Relaxed point defects in HgCd3In8Se16 (P-4)

Each is one defect in a periodic cell, named by the atoms that it adds and removes. Nearby atoms may have rearranged, and its site needn't be the most stable one. Unless it was free, the lattice is the bulk crystal's, which may come from another functional.

One In vacancy (Cd9Hg3In23Se48, net moment 1 μB), relaxed in r2SCAN+rVV10:
83
Lattice="8.318 8.318 0 -16.6359 -8.318 -11.5611 0 16.6359 11.5611" pbc="T T T"
Se -14.569 -5.055 -10.139
Se -10.399 0.194 -9.93
In -10.394 -2.078 -8.636
Se -16.422 -2.144 -7.382
Se -12.678 -2.135 -7.394
Se -8.138 -2.003 -7.356
Se -12.253 2.083 -7.345
Se -7.874 2.051 -7.278
Se -4.69 2.107 -7.304
Cd -8.349 -4.113 -5.77
In -16.576 -0.063 -5.837
Cd -12.459 -0.054 -5.767
Cd -4.242 0.052 -5.785
In -12.46 4.139 -5.771
In -4.265 4.115 -5.788
In -8.282 0.057 -5.737
Cd -8.317 4.08 -5.713
Se -10.347 -0.19 -4.167
Se -14.534 3.979 -4.206
Se -10.442 4.332 -4.151
Se -2.191 4.342 -4.233
Se -10.312 8.116 -4.249
Se -6.264 8.521 -4.194
Se -6.28 0.101 -4.069
Se -6.223 4.061 -4.069
In -2.211 2.066 -2.99
In -10.41 2.062 -2.865
In 2.081 6.168 -2.837
In -6.247 6.309 -2.817
Se 0.096 2.086 -1.82
Se -4.376 2.03 -1.555
Se -8.141 2.117 -1.58
Se -8.086 10.439 -1.582
Se -4.342 10.368 -1.553
Se -0.145 6.122 -1.486
Se -8.525 6.229 -1.543
Se 4.329 6.218 -1.508
Se -12.379 6.314 -1.51
Se -3.977 6.307 -1.532
Hg -0.078 0.042 -0.122
In -0.032 3.969 -0.061
In -12.494 8.469 -0.077
Cd -4.122 4.158 0.016
Hg -0.005 8.337 0.037
In 4.186 8.31 0.034
Cd -12.423 12.362 -0.047
In -8.347 12.455 0.034
Cd -4.174 12.473 0.042
In 0.006 12.481 0.022
Hg -8.392 8.348 0.075
In -4.168 8.338 0.064
Se -6.269 17.493 1.42
Se -2.011 3.908 1.62
Se 2.14 8.088 1.617
Se -6.228 8.165 1.642
Se -10.541 8.573 1.644
Se -10.387 12.281 1.638
Se -2.048 12.32 1.61
Se 2.068 12.622 1.601
Se -6.302 12.681 1.612
Se -2.119 8.487 1.658
In -2.041 6.19 2.889
In -6.283 10.427 2.931
In 2.134 10.362 2.894
In -2.125 14.59 2.884
Se 0.159 14.625 4.137
Se -0.133 10.33 4.166
Se -8.546 10.386 4.217
Se -4.006 10.444 4.194
Se 4.01 14.492 4.182
Se -4.381 14.554 4.169
Cd 0.031 12.488 5.696
In -4.167 12.511 5.762
In -0.04 16.633 5.775
Cd 4.175 16.622 5.76
Se -2.07 12.677 7.301
Se -2.114 16.421 7.327
Se 2.037 16.785 7.335
Se 2.107 20.595 7.351
In 6.372 18.716 8.556
In 2.057 14.549 8.654
Se 4.085 18.706 9.764
Se -0.196 14.498 9.98
